Relaxed surfaces of KCu4Sn2 (R-3m)

Miller indices refer to the conventional cell with roughly a = 4.2 Å, c = 29.2 Å. A slab's termination, or an adsorbate's site, needn't be the most stable one. Unless it was free, the lattice is the bulk crystal's, which may come from another functional.

A (0001) slab (8 Cu, 2 K and 4 Sn atoms), relaxed in RPBE:
14
Lattice="4.2458 0 0 0 7.354 0 0 0 25.6747" pbc="T T F"
K 0 7.334 8.146
Sn 0 2.521 10.52
Sn 2.123 6.07 10.565
Cu 2.123 1.212 11.613
Cu 0 4.913 11.619
Cu 2.123 3.673 12.334
Cu 0 0 12.372
Cu 0 2.452 13.302
Cu 2.123 6.132 13.341
Cu 2.123 1.239 14.062
Cu 0 4.892 14.055
Sn 2.123 3.735 15.11
Sn 0 7.285 15.154
K 0 2.471 17.529

A (0001) slab with O added as an adsorbate (16 Cu, 4 K, 1 O and 8 Sn atoms), relaxed in RPBE with the first 22 atoms held:
29
Lattice="4.2458 7.354 0 -4.2458 7.354 0 0 0 25.6747" pbc="T T F"
K 0 7.334 6.896
K 0 14.688 6.896
Sn 0 2.521 9.27
Sn -2.123 6.07 9.315
Sn 2.123 6.07 9.315
Sn 0 9.875 9.27
Cu 0 4.913 10.369
Cu -2.123 8.566 10.363
Cu 2.123 8.566 10.363
Cu 0 12.268 10.369
Cu 0 0 11.122
Cu 0 7.354 11.122
Cu -2.123 11.027 11.084
Cu 2.123 11.027 11.084
Cu 0 2.452 12.052
Cu -2.123 6.132 12.091
Cu 2.123 6.132 12.091
Cu 0 9.806 12.052
Cu 0 4.892 12.805
Cu -2.123 8.593 12.812
Cu 2.123 8.593 12.812
Cu 0 12.246 12.805
Sn -2.123 3.734 13.879
Sn 2.123 3.739 13.855
Sn -0.005 7.301 13.905
Sn 0.005 14.655 13.904
O -2.123 10.902 15.835
K -0.007 2.452 16.406
K 0.007 9.807 16.406
